Relaxed crystal structures

Gd2CoGa8 (P4/mmm), relaxed in r2SCAN:
{"group": "P4/mmm", "cell": {"a": 4.222, "c": 11.073}, "sites": [["Gd", "2g", 0, 0, 0.305], ["Co", "1a", 0, 0, 0], ["Ga", "2e", 0, 0.5, 0.5], ["Ga", "2h", 0.5, 0.5, 0.3021], ["Ga", "4i", 0, 0.5, 0.1146]]}

GdGa2 (I41/amd), relaxed in r2SCAN:
{"group": "I4_1/amd", "origin": 1, "cell": {"a": 4.172, "c": 14.663}, "sites": [["Gd", "4a", 0, 0, 0], ["Ga", "8e", 0, 0, 0.4173]]}

YCoGa (Pnma), no spin, relaxed in r2SCAN:
{"group": "Pnma", "cell": {"a": 6.702, "b": 4.156, "c": 7.492}, "sites": [["Y", "4c", 0.0218, 0.25, 0.6874], ["Co", "4c", 0.2802, 0.25, 0.3869], ["Ga", "4c", 0.1595, 0.25, 0.0673]]}

GdGa2 (P42/mmc), relaxed in r2SCAN:
{"group": "P4_2/mmc", "cell": {"a": 4.186, "c": 14.575}, "sites": [["Gd", "2c", 0, 0.5, 0], ["Gd", "2e", 0, 0, 0.25], ["Ga", "4i", 0, 0.5, 0.4172], ["Ga", "4h", 0.5, 0.5, 0.1665]]}

Gd2Ga9 (P-62m), relaxed in r2SCAN:
{"group": "P-62m", "cell": {"a": 7.406, "c": 4.584}, "sites": [["Gd", "2c", "1/3", "2/3", 0], ["Ga", "3f", 0.199, 0, 0], ["Ga", "3g", 0.3573, 0, 0.5], ["Ga", "3g", 0.6841, 0, 0.5]]}

Gd3CoGa5 (P-62m), relaxed in r2SCAN:
{"group": "P-62m", "cell": {"a": 7.518, "c": 3.714}, "sites": [["Gd", "3f", 0.6871, 0, 0], ["Co", "1b", 0, 0, 0.5], ["Ga", "2d", "1/3", "2/3", 0.5], ["Ga", "3g", 0.333, 0, 0.5]]}

Gd2CoGa3 (P6/mmm), relaxed in r2SCAN:
{"group": "P6/mmm", "cell": {"a": 8.716, "c": 3.624}, "sites": [["Gd", "1a", 0, 0, 0], ["Gd", "3f", 0.5, 0, 0], ["Co", "2d", "1/3", "2/3", 0.5], ["Ga", "6m", 0.1706, 0.3412, 0.5]]}

Gd3Ga2 (P4/mbm), relaxed in r2SCAN:
{"group": "P4/mbm", "cell": {"a": 7.905, "c": 4.168}, "sites": [["Gd", "2a", 0, 0, 0], ["Gd", "4h", 0.1751, 0.6751, 0.5], ["Ga", "4g", 0.3837, 0.8837, 0]]}
